Relaxed structures from a DFT study of the Ga vacancy at the threading mixed (a+c) dislocation in GaN (P63mc)

They can include metastable forms and reference structures, such as a clean host or a free molecule. Learned potentials proposed many of the starting structures, and made any amorphous part.

The defect in the dipole's cell (Ga335N336, charge +1), relaxed in r2SCAN:
671
Lattice="19.2073 -19.3712 2.4399 18.9034 19.3712 -3.2153 0 0 10.3674" pbc="T T T"
N 24.873 9.224 -1.854
N 16.959 11.987 -1.865
N 23.344 11.99 -1.778
N 15.478 14.834 -1.819
N 21.728 9.21 -1.748
N 20.176 11.98 -1.749
N 18.726 14.765 -1.665
Ga 13.68 10.155 -1.552
N 21.92 14.76 -1.638
Ga 28.129 7.415 -1.455
N 17.443 17.571 -1.466
Ga 15.304 7.285 -1.376
N 20.62 17.536 -1.448
Ga 16.9 10.111 -1.27
Ga 26.472 10.156 -1.342
Ga 15.341 12.938 -1.32
Ga 23.314 10.158 -1.152
Ga 24.943 12.915 -1.174
Ga 18.565 7.347 -1.123
Ga 24.957 7.425 -1.136
Ga 20.125 10.13 -1.133
Ga 18.576 12.895 -1.128
Ga 21.778 12.906 -1.082
Ga 26.756 4.739 -1.01
Ga 21.785 7.386 -1.049
Ga 17.151 15.697 -1.014
Ga 20.374 4.613 -0.882
Ga 23.58 4.649 -0.884
Ga 20.356 15.672 -0.947
Ga 35.298 0.998 -0.682
Ga 28.654 2.099 -0.698
Ga 19.073 18.454 -0.739
Ga 32.163 1.294 -0.609
Ga 19.158 1.824 -0.602
Ga 22.325 1.867 -0.592
Ga 25.495 1.917 -0.623
N 32.295 4.854 -0.635
Ga 30.332 -0.548 -0.504
Ga 21.069 -0.926 -0.277
Ga 24.232 -0.888 -0.291
Ga 27.378 -0.806 -0.304
Ga 33.918 3.832 -0.256
N 7.059 4.639 -0.295
Ga 12.852 0.544 -0.127
N 10.342 4.573 -0.12
N 8.851 7.39 -0.072
Ga 26.219 -3.637 0.036
Ga 9.875 0.847 0.024
Ga 3.548 0.924 0.027
Ga 6.719 0.918 0.026
N 31.312 -4.401 0.125
N 10.52 10.198 0.096
Ga 5.417 3.697 0.241
N 12.117 7.318 0.217
Ga 16.797 -3.792 0.31
Ga 29.49 -3.574 0.254
Ga 8.638 3.666 0.319
N 13.711 4.407 0.4
Ga 7.194 6.466 0.439
N 13.724 10.17 0.422
N 28.027 7.419 0.496
Ga 11.919 3.576 0.551
Ga 10.421 6.409 0.633
N 15.338 7.275 0.597
N 26.423 10.169 0.602
N 15.376 12.958 0.647
Ga 31.275 -6.304 0.727
N 12.203 -4.761 0.718
N 16.925 10.114 0.696
Ga 15.402 -6.574 0.815
N 18.584 7.325 0.841
N 24.935 7.406 0.813
N 20.128 10.129 0.824
N 23.295 10.16 0.799
N 18.576 12.911 0.832
N 24.9 12.941 0.774
N 10.645 -7.43 0.887
N 17.152 4.502 0.945
N 26.665 4.687 0.931
N 21.788 7.37 0.906
Ga 12.08 9.197 0.864
N 21.755 12.924 0.871
N 17.13 15.721 0.947
N 33.48 -1.668 0.984
Ga 13.674 6.283 1.017
Ga 29.671 6.673 0.974
N 20.321 15.701 1.01
N 20.394 4.579 1.079
N 23.567 4.621 1.071
Ga 28.034 9.273 1.088
Ga 13.696 12.044 1.071
Ga 13.847 -4.049 1.175
Ga 33.123 -3.551 1.234
N 28.637 1.971 1.246
N 29.93 4.605 1.166
Ga 15.281 9.166 1.193
N 19.032 18.491 1.215
N 7.559 -7.398 1.253
Ga 12.278 -6.568 1.327
N 9.223 -4.66 1.266
N 35.321 1.036 1.276
N 32.182 1.336 1.339
N 25.518 1.88 1.34
N 30.29 -0.584 1.439
N 16.024 1.632 1.362
N 19.186 1.78 1.357
N 22.354 1.835 1.366
Ga 16.963 6.398 1.417
Ga 26.531 6.53 1.421
Ga 18.518 9.195 1.417
Ga 24.891 9.25 1.384
Ga 16.937 11.974 1.351
Ga 15.451 14.787 1.392
Ga 10.707 -9.224 1.514
N 6.159 -4.61 1.498
Ga 21.727 9.225 1.481
Ga 20.16 11.975 1.476
Ga 23.343 11.993 1.455
N 11.2 -1.977 1.559
N 27.378 -0.873 1.65
Ga 15.633 3.502 1.607
Ga 28.117 3.724 1.633
Ga 20.207 6.45 1.577
Ga 23.392 6.481 1.572
Ga 18.701 14.742 1.556
Ga 21.9 14.747 1.591
N 4.888 -1.832 1.749
N 8.052 -1.845 1.677
N 14.768 -1.362 1.704
N 17.914 -1.056 1.729
N 21.094 -0.964 1.68
N 24.255 -0.924 1.664
Ga 35.136 -0.854 1.712
N 34.014 3.893 1.676
Ga 9.165 -6.494 1.786
Ga 10.828 -3.812 1.845
N 12.836 0.573 1.803
Ga 18.833 3.652 1.767
Ga 22.021 3.698 1.81
Ga 25.153 3.735 1.769
Ga 17.421 17.53 1.758
Ga 20.593 17.513 1.778
Ga 32.124 -0.602 1.87
N 19.878 -3.75 2.02
N 23.037 -3.714 1.953
N 26.244 -3.684 1.999
N 3.575 0.945 1.983
N 6.745 0.943 1.98
N 9.891 0.886 1.975
Ga 30.302 1.322 2.013
Ga 33.819 2.018 2.05
N 19.837 -14.726 2.144
N 23.034 -14.728 2.096
Ga 7.762 -3.702 2.132
Ga 17.682 0.829 2.117
Ga 20.819 0.909 2.104
Ga 23.977 0.945 2.093
Ga 27.14 0.984 2.067
N 30.709 4.239 2.09
N 21.602 -11.986 2.236
N 24.809 -11.974 2.234
N 23.256 -9.231 2.244
N 21.619 -6.49 2.179
N 24.813 -6.467 2.169
N 16.774 -3.877 2.247
Ga 4.627 -3.69 2.25
N 29.511 -3.582 2.203
N 5.444 3.722 2.199
N 16.655 -14.666 2.3
N 20.076 -9.251 2.33
N 26.479 -9.206 2.312
N 28.054 -6.412 2.326
Ga 14.657 0.58 2.253
N 8.67 3.701 2.282
N 18.434 -11.973 2.374
N 18.469 -6.537 2.355
Ga 19.562 -1.885 2.447
Ga 22.722 -1.845 2.402
Ga 25.88 -1.812 2.408
Ga 29.044 -1.705 2.382
Ga 12.879 -1.395 2.404
Ga 9.7 -0.997 2.38
Ga 6.512 -0.926 2.441
N 7.219 6.487 2.399
Ga 19.579 -18.443 2.486
Ga 16.397 -2.03 2.532
Ga 3.337 -0.922 2.471
N 11.952 3.597 2.508
N 16.918 -9.254 2.58
Ga 32.558 4.75 2.579
N 10.458 6.429 2.6
Ga 21.428 -15.681 2.686
N 15.274 -11.929 2.668
N 31.34 -6.305 2.704
Ga 21.493 -4.627 2.688
Ga 24.668 -4.596 2.674
Ga 11.559 1.702 2.709
Ga 2.023 1.848 2.7
Ga 8.375 1.82 2.714
Ga 5.197 1.852 2.692
Ga 18.242 -15.668 2.769
Ga 23.198 -12.911 2.825
Ga 23.231 -7.379 2.834
N 15.337 -6.548 2.754
Ga 18.389 -4.683 2.85
Ga 27.925 -4.517 2.807
N 12.116 9.192 2.837
Ga 20.025 -12.923 2.892
Ga 21.68 -10.16 2.91
Ga 24.862 -10.133 2.897
Ga 20.082 -7.415 2.931
Ga 26.437 -7.339 2.898
Ga 7.081 4.613 2.925
N 29.513 6.611 2.907
Ga 28.077 -10.121 3.029
N 13.775 -9.219 2.983
N 13.727 -3.771 2.994
N 13.739 6.296 2.995
N 27.963 9.268 3.032
N 13.718 12.057 3.045
Ga 16.88 -12.889 3.085
Ga 18.532 -10.168 3.075
Ga 29.677 -7.286 3.139
Ga 10.349 4.53 3.092
Ga 8.841 7.374 3.144
N 12.161 -11.847 3.184
Ga 16.962 -7.439 3.211
N 33.111 -3.543 3.19
N 15.312 9.165 3.165
N 12.209 -6.514 3.267
Ga 15.319 -4.709 3.318
N 24.861 9.232 3.331
Ga 10.486 10.184 3.308
N 16.959 11.986 3.318
Ga 15.394 -10.146 3.398
Ga 31.361 -4.443 3.359
N 16.991 6.377 3.384
N 26.472 6.485 3.368
Ga 12.077 7.292 3.427
N 18.534 9.19 3.379
N 21.721 9.212 3.435
N 20.174 11.98 3.434
N 23.34 11.994 3.406
N 15.48 14.828 3.363
Ga 13.756 -12.845 3.465
N 10.629 -9.189 3.454
N 15.554 3.52 3.54
N 28.078 3.729 3.525
N 20.197 6.425 3.534
N 23.357 6.446 3.524
N 18.726 14.763 3.519
N 21.919 14.761 3.546
Ga 13.761 4.419 3.642
Ga 13.679 10.155 3.632
Ga 13.84 -7.424 3.653
N 9.1 -6.453 3.728
N 35.092 -0.821 3.664
N 18.788 3.622 3.726
N 25.091 3.686 3.72
Ga 29.493 4.916 3.724
N 20.621 17.534 3.735
N 17.445 17.565 3.717
N 10.732 -3.73 3.78
N 32.063 -0.586 3.805
N 21.97 3.656 3.766
Ga 15.3 7.285 3.807
Ga 28.019 7.522 3.782
Ga 26.445 10.189 3.847
Ga 12.27 -10.064 3.864
Ga 16.898 10.111 3.914
Ga 15.341 12.935 3.863
Ga 12.35 -4.711 3.964
N 23.927 0.896 4.047
N 27.112 0.974 4.024
N 30.317 1.446 3.969
N 33.838 2.081 3.988
Ga 24.917 7.433 4.049
Ga 23.302 10.164 4.033
Ga 24.935 12.927 4.011
Ga 10.706 -7.393 4.132
N 7.695 -3.654 4.078
N 17.634 0.792 4.066
N 20.77 0.862 4.057
Ga 18.558 7.348 4.061
Ga 21.768 7.39 4.135
Ga 20.12 10.132 4.051
Ga 18.574 12.895 4.056
Ga 21.774 12.909 4.102
N 4.577 -3.654 4.201
Ga 33.456 -1.748 4.202
N 14.622 0.554 4.186
Ga 17.097 4.555 4.158
Ga 26.597 4.723 4.226
Ga 17.151 15.693 4.171
Ga 20.355 15.672 4.237
N 28.979 -1.748 4.329
N 12.827 -1.323 4.34
N 9.642 -0.947 4.339
Ga 20.351 4.613 4.303
Ga 23.517 4.65 4.313
N 19.604 -18.417 4.443
N 19.514 -1.937 4.401
N 22.675 -1.893 4.356
N 25.84 -1.853 4.362
N 3.288 -0.883 4.426
N 6.455 -0.881 4.397
Ga 19.074 18.451 4.444
Ga 7.581 -7.384 4.49
Ga 9.251 -4.677 4.51
N 16.396 -2.107 4.482
Ga 35.333 0.969 4.507
Ga 32.238 1.221 4.546
Ga 28.599 2.089 4.522
N 32.46 4.733 4.543
N 21.453 -15.658 4.639
N 21.446 -4.665 4.64
N 24.645 -4.624 4.634
Ga 15.995 1.713 4.583
Ga 19.153 1.823 4.581
N 5.156 1.891 4.646
Ga 22.314 1.863 4.592
Ga 25.471 1.903 4.564
N 18.273 -15.635 4.719
Ga 6.151 -4.619 4.732
Ga 30.324 -0.511 4.719
N 11.498 1.783 4.668
N 1.982 1.887 4.653
N 8.337 1.867 4.671
N 20.025 -12.903 4.841
N 23.211 -12.893 4.779
N 23.215 -7.391 4.789
N 18.315 -4.737 4.794
N 27.922 -4.552 4.777
Ga 11.147 -2.061 4.793
N 21.669 -10.154 4.861
N 24.87 -10.126 4.854
N 20.04 -7.431 4.878
N 26.444 -7.348 4.862
Ga 8.02 -1.875 4.904
Ga 14.739 -1.277 4.941
Ga 21.066 -0.929 4.907
Ga 24.225 -0.897 4.895
Ga 27.364 -0.822 4.891
Ga 34.121 3.789 4.892
N 7.064 4.639 4.888
N 16.868 -12.852 5.028
N 18.501 -10.161 5.02
N 28.103 -10.118 4.995
Ga 4.859 -1.851 4.977
Ga 17.891 -0.994 4.951
N 29.713 -7.297 5.113
Ga 12.851 0.544 5.056
N 10.343 4.574 5.063
N 8.853 7.392 5.112
Ga 18.066 -17.503 5.189
N 16.895 -7.463 5.153
Ga 23.012 -3.685 5.18
Ga 26.215 -3.644 5.223
Ga 9.876 0.847 5.207
Ga 3.554 0.921 5.211
Ga 6.721 0.916 5.209
Ga 23.075 -14.753 5.322
N 15.341 -10.142 5.339
N 15.202 -4.798 5.255
N 31.312 -4.405 5.306
Ga 19.865 -3.712 5.252
N 10.52 10.201 5.28
Ga 19.904 -14.757 5.371
N 13.708 -12.778 5.425
Ga 21.619 -6.467 5.411
Ga 24.797 -6.441 5.396
Ga 29.497 -3.575 5.442
Ga 5.424 3.697 5.425
N 12.117 7.319 5.401
Ga 16.779 -14.699 5.512
Ga 21.636 -11.996 5.467
Ga 24.821 -11.983 5.458
Ga 23.264 -9.222 5.473
Ga 26.466 -9.2 5.534
Ga 28.021 -6.391 5.545
Ga 16.797 -3.792 5.494
Ga 8.641 3.666 5.503
Ga 18.495 -11.991 5.609
Ga 20.107 -9.243 5.565
N 13.762 -7.457 5.592
Ga 18.494 -6.508 5.595
N 13.709 4.409 5.582
N 29.569 4.848 5.589
Ga 7.197 6.466 5.623
N 13.725 10.171 5.606
Ga 11.92 3.577 5.735
Ga 31.204 3.993 5.747
N 28.016 7.481 5.716
N 12.19 -10.096 5.801
Ga 16.976 -9.262 5.82
Ga 10.422 6.41 5.816
N 15.337 7.276 5.781
N 26.418 10.187 5.793
N 15.377 12.959 5.832
Ga 15.375 -11.96 5.901
Ga 31.275 -6.305 5.911
N 12.203 -4.754 5.902
N 16.925 10.115 5.88
Ga 15.4 -6.571 5.999
N 18.583 7.325 6.025
N 24.923 7.414 5.993
Ga 12.08 9.198 6.048
N 20.127 10.13 6.009
N 23.292 10.164 5.983
N 18.575 12.913 6.017
N 24.897 12.948 5.96
N 10.638 -7.413 6.071
N 17.151 4.502 6.129
N 21.786 7.37 6.091
N 21.753 12.926 6.055
N 17.129 15.726 6.133
Ga 13.848 -9.241 6.23
N 33.477 -1.682 6.162
N 26.676 4.688 6.168
Ga 13.674 6.283 6.2
Ga 29.657 6.645 6.171
N 20.321 15.704 6.194
N 20.394 4.579 6.265
N 23.569 4.622 6.265
Ga 28.033 9.3 6.295
Ga 13.697 12.045 6.255
Ga 12.275 -11.867 6.443
N 7.549 -7.376 6.434
Ga 13.848 -4.043 6.36
Ga 33.128 -3.558 6.42
Ga 15.281 9.167 6.377
N 19.031 18.497 6.399
Ga 12.277 -6.561 6.511
N 9.221 -4.652 6.45
N 35.347 1.02 6.463
N 32.264 1.266 6.466
N 16.024 1.631 6.545
N 19.185 1.78 6.54
N 22.353 1.834 6.549
N 25.515 1.88 6.516
N 28.659 2.073 6.468
Ga 16.937 11.974 6.535
N 30.288 -0.525 6.634
Ga 16.963 6.398 6.602
Ga 26.528 6.549 6.598
Ga 18.518 9.195 6.601
Ga 24.889 9.256 6.568
Ga 23.342 11.996 6.64
Ga 15.453 14.789 6.577
Ga 10.687 -9.202 6.697
N 6.156 -4.602 6.68
N 11.199 -1.973 6.743
Ga 21.726 9.226 6.666
Ga 20.16 11.976 6.66
Ga 18.7 14.745 6.74
N 24.254 -0.922 6.849
N 27.38 -0.841 6.837
Ga 15.638 3.501 6.794
Ga 28.318 3.909 6.83
N 34.153 3.857 6.819
Ga 20.207 6.45 6.762
Ga 23.393 6.482 6.761
Ga 21.899 14.75 6.775
N 4.887 -1.829 6.933
N 8.051 -1.842 6.861
N 14.767 -1.363 6.887
N 17.913 -1.057 6.913
N 21.093 -0.964 6.864
Ga 35.133 -0.86 6.895
Ga 17.419 17.541 6.941
Ga 9.159 -6.483 6.971
Ga 10.827 -3.809 7.029
N 12.836 0.574 6.987
Ga 18.836 3.651 6.953
Ga 22.028 3.698 6.997
Ga 25.181 3.735 6.956
Ga 20.591 17.517 6.962
N 18.031 -17.459 7.142
N 23.038 -3.712 7.136
Ga 32.116 -0.614 7.064
N 19.878 -3.75 7.203
N 26.246 -3.671 7.184
N 3.58 0.944 7.167
N 6.746 0.944 7.164
N 9.892 0.888 7.159
Ga 27.175 1.037 7.235
Ga 30.412 1.49 7.238
Ga 33.835 2.014 7.239
N 19.87 -14.723 7.321
N 23.047 -14.727 7.277
Ga 7.76 -3.697 7.317
Ga 17.683 0.828 7.3
Ga 20.82 0.909 7.287
Ga 23.985 0.949 7.275
N 21.611 -11.983 7.418
N 24.813 -11.972 7.417
N 23.26 -9.228 7.427
N 21.62 -6.489 7.362
N 24.815 -6.461 7.354
N 16.775 -3.877 7.431
Ga 4.624 -3.686 7.434
N 29.513 -3.564 7.383
Ga 14.657 0.58 7.436
N 5.451 3.722 7.383
N 16.747 -14.653 7.452
N 20.082 -9.248 7.512
N 26.481 -9.202 7.496
N 18.47 -6.538 7.539
N 28.056 -6.404 7.51
N 31.209 3.608 7.536
N 8.673 3.702 7.466
N 18.452 -11.97 7.554
Ga 19.562 -1.885 7.63
Ga 22.723 -1.843 7.585
Ga 25.887 -1.793 7.59
Ga 29.05 -1.674 7.553
Ga 12.878 -1.392 7.587
Ga 9.7 -0.995 7.564
Ga 6.511 -0.924 7.625
N 7.221 6.487 7.583
Ga 19.594 -18.451 7.671
Ga 16.397 -2.031 7.716
Ga 3.336 -0.921 7.655
N 11.953 3.597 7.693
N 15.308 -11.941 7.843
N 16.924 -9.256 7.763
N 10.46 6.429 7.784
Ga 18.301 -15.673 7.949
Ga 21.449 -15.683 7.869
N 15.34 -6.55 7.937
N 31.341 -6.302 7.889
Ga 21.494 -4.626 7.872
Ga 24.671 -4.588 7.857
Ga 11.56 1.703 7.893
Ga 2.028 1.848 7.883
Ga 8.376 1.821 7.898
Ga 5.198 1.853 7.875
Ga 32.758 4.703 7.858
Ga 23.205 -12.911 8.008
Ga 23.233 -7.376 8.017
Ga 18.39 -4.683 8.033
Ga 27.93 -4.504 7.989
N 12.118 9.192 8.021
Ga 20.041 -12.922 8.075
Ga 21.685 -10.158 8.094
Ga 24.865 -10.131 8.08
Ga 20.084 -7.413 8.115
Ga 26.439 -7.334 8.081
Ga 7.084 4.613 8.11
N 29.651 6.453 8.108
Ga 28.079 -10.119 8.213
N 13.785 -9.223 8.168
N 13.729 -3.772 8.18
N 13.742 6.296 8.179
N 28.002 9.215 8.234
N 13.719 12.058 8.229
Ga 16.917 -12.89 8.275
Ga 18.541 -10.166 8.258
Ga 29.677 -7.282 8.323
Ga 10.351 4.531 8.276
Ga 8.842 7.375 8.328
N 15.314 9.165 8.349
N 12.188 -11.867 8.368
Ga 16.965 -7.44 8.394
N 33.116 -3.543 8.376
N 12.214 -6.514 8.45
Ga 15.32 -4.712 8.502
Ga 31.366 -4.438 8.545
N 26.509 6.489 8.535
Ga 10.487 10.185 8.491
Ga 13.807 -12.823 8.642
Ga 15.405 -10.148 8.581
N 10.637 -9.191 8.636
N 16.996 6.377 8.569
Ga 12.079 7.292 8.61
N 18.537 9.189 8.563
N 15.561 3.521 8.726
N 20.21 6.425 8.72
N 23.384 6.448 8.712
Ga 13.844 -7.427 8.836
N 35.095 -0.808 8.848
Ga 13.765 4.419 8.827
Ga 30.241 4.671 8.818
N 9.103 -6.453 8.914
N 18.803 3.624 8.911
N 25.2 3.704 8.904
N 28.445 3.901 8.855
Ga 12.277 -10.078 9.04
N 10.734 -3.73 8.965
N 32.086 -0.574 9.002
N 22.011 3.663 8.953
Ga 12.351 -4.712 9.148
N 17.638 0.793 9.25
N 20.778 0.868 9.241
N 23.943 0.912 9.233
N 27.132 1.016 9.191
N 30.293 1.327 9.169
N 33.785 2.103 9.191
Ga 10.712 -7.395 9.315
N 7.696 -3.653 9.263
Ga 17.107 4.555 9.342
N 4.575 -3.651 9.386
Ga 33.467 -1.737 9.387
N 14.624 0.554 9.369
N 22.681 -1.886 9.54
N 25.849 -1.836 9.544
N 28.971 -1.772 9.509
N 12.828 -1.321 9.524
N 9.642 -0.946 9.523
N 19.616 -18.422 9.626
N 19.517 -1.934 9.585
N 3.286 -0.88 9.61
N 6.455 -0.88 9.581
Ga 7.579 -7.374 9.678
Ga 9.253 -4.676 9.694
N 16.397 -2.106 9.666
N 21.471 -15.66 9.824
N 21.448 -4.661 9.824
N 24.648 -4.617 9.817
Ga 15.997 1.713 9.767
N 1.973 1.889 9.837
N 5.152 1.892 9.83
N 18.322 -15.643 9.9
Ga 6.149 -4.615 9.917
N 11.498 1.783 9.852
N 8.336 1.867 9.855
N 20.039 -12.903 10.025
N 23.217 -12.892 9.963
N 21.673 -10.152 10.045
N 24.872 -10.125 10.038
N 23.216 -7.388 9.972
N 26.444 -7.348 10.045
N 18.317 -4.736 9.978
N 27.92 -4.556 9.959
Ga 11.148 -2.06 9.976
N 20.042 -7.428 10.062
Ga 8.02 -1.874 10.088
Ga 14.74 -1.277 10.125
Ga 17.893 -0.993 10.135
N 16.898 -12.861 10.218
N 18.509 -10.16 10.203
N 28.104 -10.117 10.179
Ga 4.858 -1.848 10.161
N 16.898 -7.463 10.336
N 29.714 -7.296 10.297
Ga 18.078 -17.506 10.371
N 15.204 -4.801 10.439
Ga 19.866 -3.71 10.436
Ga 23.014 -3.68 10.363
Ga 23.083 -14.753 10.508
N 15.355 -10.149 10.521
Ga 19.927 -14.757 10.56
N 13.77 -12.826 10.566
Ga 24.825 -11.982 10.643
Ga 21.621 -6.464 10.594
Ga 24.799 -6.437 10.579
Ga 16.838 -14.709 10.718
Ga 21.644 -11.994 10.652
Ga 20.111 -9.24 10.749
Ga 23.267 -9.22 10.657
Ga 26.467 -9.2 10.718
Ga 28.02 -6.392 10.728
Ga 18.511 -11.988 10.796
N 13.766 -7.463 10.776
Ga 18.495 -6.507 10.779
N 12.212 -10.12 10.978
Ga 16.982 -9.262 11.005
Ga 15.396 -11.967 11.089
Ga 13.857 -9.249 11.41
Ga 12.326 -11.903 11.596
N 18.012 -17.453 12.325
